Relaxed surfaces of Ag2MnZnO4 (P2/c)

Miller indices refer to the conventional cell with roughly a = 6.4 Å, b = 6.0 Å, c = 5.2 Å, beta = 105.6°. A slab's termination, or an adsorbate's site, needn't be the most stable one. Unless it was free, the lattice is the bulk crystal's, which may come from another functional.

A (001) slab (24 Ag, 12 Mn, 48 O and 12 Zn atoms), relaxed in r2SCAN+U:
96
Lattice="6.0651 0 0 0 12.8 0 0 0 28.0617" pbc="T T F"
O 0.702 4.713 7.301
O 0.702 11.113 7.301
O 4.028 4.869 7.419
O 4.028 11.269 7.419
Ag 3.916 0.474 7.844
Ag 3.916 6.874 7.844
Ag 0.752 0.35 7.86
Zn 2.358 3.842 7.874
Ag 0.752 6.75 7.86
Zn 2.358 10.242 7.874
Mn 5.359 3.736 7.954
Mn 5.359 10.136 7.954
O 3.883 2.505 8.206
O 3.883 8.905 8.206
O 0.65 2.38 8.454
O 0.65 8.78 8.454
O 5.414 4.088 9.757
O 5.414 10.488 9.757
O 2.148 4.077 9.892
O 2.148 10.477 9.892
Zn 3.744 2.842 10.284
Mn 0.767 2.866 10.312
Ag 2.199 6.086 10.337
Ag 5.303 6.112 10.328
Zn 3.744 9.242 10.284
Mn 0.767 9.266 10.312
Ag 2.199 12.485 10.337
Ag 5.303 12.512 10.328
O 2.138 1.687 10.806
O 2.138 8.087 10.806
O 5.396 1.709 10.939
O 5.396 8.109 10.939
O 0.667 3.417 12.161
O 0.667 9.817 12.161
O 3.938 3.423 12.299
O 3.938 9.823 12.299
Zn 2.319 2.246 12.801
Mn 5.322 2.239 12.793
Ag 0.751 5.428 12.795
Ag 3.87 5.43 12.791
Zn 2.319 8.646 12.801
Mn 5.322 8.639 12.793
Ag 0.751 11.828 12.795
Ag 3.87 11.83 12.791
O 3.932 1.042 13.275
O 3.932 7.442 13.275
O 0.661 1.038 13.427
O 0.661 7.438 13.427
O 5.405 2.777 14.634
O 5.405 9.177 14.634
O 2.133 2.773 14.787
O 2.133 9.173 14.787
Mn 0.743 1.576 15.269
Zn 3.746 1.569 15.261
Ag 2.195 4.784 15.271
Ag 5.314 4.787 15.267
Mn 0.743 7.976 15.269
Zn 3.746 7.969 15.261
Ag 2.195 11.184 15.271
Ag 5.314 11.187 15.267
O 2.127 0.391 15.763
O 2.127 6.791 15.763
O 5.398 0.397 15.901
O 5.398 6.797 15.901
O 0.669 2.106 17.123
O 0.669 8.506 17.123
O 3.927 2.128 17.255
O 3.927 8.528 17.255
Mn 5.298 0.949 17.75
Ag 0.762 4.103 17.733
Ag 3.866 4.129 17.724
Mn 5.298 7.349 17.75
Ag 0.762 10.503 17.733
Ag 3.866 10.529 17.724
Zn 2.322 0.973 17.778
Zn 2.322 7.373 17.778
O 3.917 6.137 18.17
O 3.917 12.537 18.17
O 0.651 6.127 18.304
O 0.651 12.527 18.304
O 5.415 1.434 19.607
O 5.415 7.834 19.607
O 2.182 1.309 19.856
O 2.182 7.709 19.856
Mn 0.706 0.079 20.108
Mn 0.706 6.479 20.108
Ag 2.15 3.34 20.217
Ag 5.313 3.465 20.202
Zn 3.707 6.372 20.188
Ag 2.15 9.74 20.217
Ag 5.313 9.865 20.202
Zn 3.707 12.772 20.188
O 2.037 5.346 20.642
O 2.037 11.746 20.642
O 5.363 5.502 20.761
O 5.363 11.902 20.761

A (12-1) slab (40 Ag, 20 Mn, 80 O and 20 Zn atoms), relaxed in r2SCAN+U:
160
Lattice="11.9033 0 0 5.8705 12.8904 0 0 0 25.8436" pbc="T T F"
O 8.827 1.193 7.282
O 5.811 7.638 7.282
O 5.65 1.202 7.441
O 14.537 7.647 7.44
O 12.032 1.247 7.452
O 9.015 7.692 7.452
O 2.88 1.236 7.586
O 11.767 7.681 7.586
Ag 5.788 5.659 7.831
Ag 14.675 12.104 7.831
Zn 7.355 2.242 7.923
Zn 10.31 2.189 7.927
Ag 2.834 5.64 7.892
Zn 7.294 8.634 7.927
Zn 4.339 8.687 7.923
Ag 11.721 12.085 7.892
Mn 4.384 2.317 8.041
Ag 11.825 5.62 7.981
Ag 8.89 5.682 7.995
Mn 13.271 8.762 8.041
Ag 5.873 12.127 7.995
Ag 8.808 12.066 7.981
Mn 1.438 2.306 8.087
Mn 10.325 8.752 8.087
O 5.772 3.599 8.238
O 14.659 10.045 8.238
O 2.897 3.579 8.275
O 11.784 10.024 8.275
O 11.936 3.58 8.49
O 8.919 10.025 8.49
O 8.89 3.696 8.58
O 5.873 10.141 8.58
O 4.39 1.984 9.829
O 13.277 8.429 9.829
O 1.356 1.978 9.894
O 10.243 8.423 9.894
O 7.507 2.022 9.98
O 10.373 2.022 10.018
O 4.49 8.467 9.98
O 7.357 8.467 10.018
Zn 5.943 3.288 10.322
Zn 14.83 9.733 10.322
Mn 8.901 3.2 10.4
Mn 11.845 3.203 10.415
Ag 7.39 6.414 10.418
Ag 13.316 6.426 10.394
Mn 5.885 9.645 10.4
Mn 8.829 9.649 10.415
Ag 10.299 12.872 10.394
Ag 16.277 12.859 10.418
Ag 7.474 0.021 10.471
Zn 2.976 3.327 10.457
Ag 10.376 6.397 10.452
Ag 4.457 6.466 10.471
Zn 11.863 9.772 10.458
Ag 7.36 12.842 10.453
O 10.415 4.351 10.857
O 13.234 4.416 10.87
O 7.398 10.796 10.857
O 10.217 10.862 10.87
O 7.551 4.42 11.02
O 16.438 10.865 11.02
O 4.494 4.5 11.109
O 13.381 10.946 11.109
O 11.919 2.671 12.23
O 8.902 9.116 12.23
O 8.836 2.728 12.318
O 5.82 9.173 12.318
O 3.13 2.755 12.457
O 5.96 2.786 12.478
O 12.017 9.201 12.457
O 14.847 9.231 12.478
Ag 6.021 0.733 12.927
Ag 8.973 0.713 12.917
Ag 11.916 0.694 12.863
Mn 7.461 3.934 12.906
Zn 13.417 3.95 12.889
Mn 4.516 3.957 12.937
Ag 8.9 7.139 12.863
Ag 5.956 7.158 12.917
Ag 14.908 7.178 12.926
Zn 10.4 10.395 12.889
Mn 13.403 10.402 12.937
Mn 16.348 10.38 12.906
Ag 3.077 0.752 12.981
Zn 10.464 3.942 12.954
Ag 11.964 7.197 12.981
Zn 7.448 10.387 12.954
O 6.017 5.105 13.366
O 8.848 5.136 13.387
O 5.831 11.581 13.387
O 14.904 11.551 13.366
O 3.141 5.164 13.525
O 12.028 11.609 13.525
O 11.962 5.221 13.614
O 8.945 11.666 13.614
O 7.483 3.391 14.735
O 16.37 9.836 14.735
O 4.427 3.472 14.824
O 13.314 9.917 14.824
O 10.647 3.475 14.974
O 13.466 3.541 14.987
O 7.63 9.92 14.974
O 10.449 9.986 14.987
Ag 7.52 1.426 15.372
Ag 1.601 1.494 15.391
Ag 4.587 1.478 15.426
Ag 10.565 1.465 15.449
Zn 9.002 4.564 15.386
Mn 3.076 4.692 15.444
Mn 12.036 4.688 15.428
Ag 4.504 7.871 15.372
Ag 7.549 7.91 15.449
Ag 10.488 7.94 15.391
Ag 13.474 7.923 15.426
Zn 5.985 11.01 15.386
Mn 9.019 11.133 15.428
Mn 11.963 11.137 15.444
Zn 6.034 4.604 15.522
Zn 14.921 11.049 15.522
O 13.507 5.87 15.825
O 10.491 12.315 15.825
O 4.471 5.87 15.863
O 10.621 5.914 15.949
O 13.358 12.315 15.863
O 7.605 12.359 15.949
O 7.587 5.908 16.015
O 16.474 12.353 16.015
O 3.087 4.196 17.263
O 11.974 10.641 17.263
O 11.945 4.311 17.354
O 8.928 10.756 17.354
O 6.206 4.292 17.605
O 9.081 4.313 17.569
O 15.093 10.737 17.605
O 6.064 10.758 17.569
Ag 3.088 2.209 17.848
Mn 7.594 5.575 17.803
Mn 10.539 5.585 17.757
Ag 11.975 8.655 17.848
Mn 7.522 12.03 17.757
Mn 16.48 12.02 17.803
Ag 12.056 2.271 17.863
Zn 4.622 5.65 17.92
Zn 13.571 5.703 17.916
Ag 9.04 8.716 17.863
Zn 10.554 12.148 17.917
Zn 13.509 12.095 17.92
Ag 6.189 2.233 18.012
Ag 9.144 2.252 17.951
Ag 6.127 8.697 17.951
Ag 15.076 8.678 18.012
O 0.21 0.21 18.257
O 9.097 6.655 18.258
O 2.962 0.2 18.392
O 9.344 0.245 18.403
O 11.849 6.645 18.392
O 6.327 6.69 18.403
O 6.166 0.253 18.562
O 3.15 6.699 18.562

A (010) slab (16 Ag, 8 Mn, 32 O and 8 Zn atoms), relaxed in r2SCAN+U:
64
Lattice="5.1211 0 0 -1.8902 12.3855 0 0 0 25.096" pbc="T T F"
Ag 3.841 0 7.392
O 3.731 2.1 7.362
Zn 2.088 3.096 7.369
O 0.445 4.092 7.362
Ag 0.335 6.193 7.392
O 0.226 8.293 7.362
Zn -1.418 9.289 7.369
O 2.06 10.285 7.362
Mn -0.473 3.096 8.706
Mn 1.143 9.289 8.706
Ag 1.28 0 8.823
Ag 2.896 6.193 8.823
O 1.138 2.07 8.882
O 3.038 4.123 8.882
O 2.754 8.263 8.882
O -0.468 10.315 8.882
O 3.727 2.11 10.162
O 0.449 4.083 10.162
O 0.222 8.303 10.162
O 2.064 10.276 10.162
Ag 3.841 0 10.283
Mn 2.088 3.096 10.281
Ag 0.335 6.193 10.283
Mn -1.418 9.289 10.281
Ag 1.28 0 11.735
O 1.322 2.069 11.662
O 2.854 4.124 11.662
Ag 2.896 6.193 11.735
O 2.937 8.262 11.662
O -0.652 10.317 11.662
Zn -0.473 3.096 11.802
Zn 1.143 9.289 11.802
Zn 2.088 3.096 13.294
Zn -1.418 9.289 13.294
Ag 3.841 0 13.361
O 3.883 2.069 13.434
O 0.294 4.124 13.434
Ag 0.335 6.193 13.361
O 0.377 8.262 13.434
O 1.909 10.317 13.434
Ag 1.28 0 14.813
Mn -0.473 3.096 14.815
Ag 2.896 6.193 14.813
Mn 1.143 9.289 14.815
O 1.167 2.11 14.934
O 3.009 4.083 14.934
O 2.782 8.303 14.934
O -0.496 10.276 14.934
O 3.699 2.07 16.214
O 0.477 4.123 16.214
O 0.193 8.263 16.214
O 2.093 10.315 16.214
Ag 3.841 0 16.273
Ag 0.335 6.193 16.273
Mn 2.088 3.096 16.39
Mn -1.418 9.289 16.39
Ag 1.28 0 17.704
O 1.171 2.1 17.734
Zn -0.473 3.096 17.727
O 3.005 4.092 17.734
Ag 2.896 6.193 17.704
O 2.786 8.293 17.734
Zn 1.143 9.289 17.727
O -0.5 10.285 17.734
